Relaxed surfaces of Cu3AsTe4 (P-43m)

Miller indices refer to the conventional cell with roughly a = 5.9 Å. A slab's termination, or an adsorbate's site, needn't be the most stable one. Unless it was free, the lattice is the bulk crystal's, which may come from another functional.

A (110) slab (2 As, 6 Cu and 8 Te atoms), relaxed in RPBE with the first 8 atoms held:
16
Lattice="6.1003 0 0 0 8.6271 0 0 0 20.8338" pbc="T T F"
Te 1.307 0 5.82
Te 1.553 4.314 6.063
Cu 2.606 2.077 6.485
Cu 2.606 6.55 6.485
As 0 0 8.14
Te 4.502 2.26 8.14
Cu 0 4.314 8.14
Te 4.502 6.367 8.14
Te 1.539 4.314 10.238
Te 1.633 0 10.365
Cu 3.089 2.188 10.353
Cu 3.089 6.439 10.353
Cu 5.654 0 11.881
Te 4.521 2.226 12.532
As 0.109 4.314 12.527
Te 4.521 6.401 12.532

A (110) slab (2 As, 6 Cu and 8 Te atoms), relaxed in RPBE with the first 8 atoms held:
16
Lattice="6.1003 0 0 0 8.6271 0 0 0 20.8338" pbc="T T F"
Te 4.495 2.245 5.843
Te 4.495 6.382 5.843
As 0.099 4.314 5.873
Cu 5.608 0 6.434
Te 1.598 0 7.933
Cu 3.05 2.157 8.037
Cu 3.05 6.47 8.037
Te 1.598 4.314 8.14
As 6.082 0 10.151
Te 4.565 2.328 10.164
Te 4.565 6.3 10.164
Cu 0.155 4.314 10.395
Cu 2.662 2.079 11.798
Cu 2.662 6.548 11.798
Te 1.341 0 12.433
Te 1.685 4.314 12.43

A (110) slab with Cl added as an adsorbate (2 As, 1 Cl, 6 Cu and 8 Te atoms), relaxed in RPBE with the first 8 atoms held:
17
Lattice="6.1003 0 0 0 8.6271 0 0 0 20.8338" pbc="T T F"
Te 1.307 0 5.82
Te 1.553 4.314 6.063
Cu 2.606 2.077 6.485
Cu 2.606 6.55 6.485
As 0 0 8.14
Te 4.502 2.26 8.14
Cu 0 4.314 8.14
Te 4.502 6.367 8.14
Te 1.635 4.314 10.149
Te 1.64 0 10.34
Cu 3.147 2.187 10.391
Cu 3.147 6.44 10.391
Cu 5.673 0 11.835
As 5.985 4.314 12.307
Te 4.447 2.083 12.618
Te 4.447 6.544 12.618
Cl 1.095 4.314 14.187

A (110) slab with Cl added as an adsorbate (2 As, 1 Cl, 6 Cu and 8 Te atoms), relaxed in RPBE with the first 8 atoms held:
17
Lattice="6.1003 0 0 0 8.6271 0 0 0 20.8338" pbc="T T F"
Te 4.495 2.245 5.843
Te 4.495 6.382 5.843
As 0.099 4.314 5.873
Cu 5.608 0 6.434
Te 1.598 0 7.933
Cu 3.05 2.157 8.037
Cu 3.05 6.47 8.037
Te 1.598 4.314 8.14
As 6.058 0.001 10.19
Te 4.565 2.347 10.179
Te 4.566 6.283 10.179
Cu 0.192 4.314 10.387
Cu 2.704 1.956 11.83
Cu 2.705 6.674 11.83
Te 1.831 4.315 12.397
Te 1.258 0.001 12.531
Cl 0.155 4.315 14.184

A (110) slab with Cl added as an adsorbate (2 As, 1 Cl, 6 Cu and 8 Te atoms), relaxed in RPBE with the first 8 atoms held:
17
Lattice="6.1003 0 0 0 8.6271 0 0 0 20.8338" pbc="T T F"
Te 4.495 2.245 5.843
Te 4.495 6.382 5.843
As 0.099 4.314 5.873
Cu 5.608 0 6.434
Te 1.598 0 7.933
Cu 3.05 2.157 8.037
Cu 3.05 6.47 8.037
Te 1.598 4.314 8.14
Te 4.579 2.322 10.147
Te 4.508 6.341 10.221
As 0.008 8.606 10.177
Cu 0.099 4.36 10.309
Cu 2.629 2.084 11.753
Te 1.77 4.407 12.229
Cu 3.179 6.509 12.445
Te 1.462 8.595 12.403
Cl 3.924 7.72 14.14
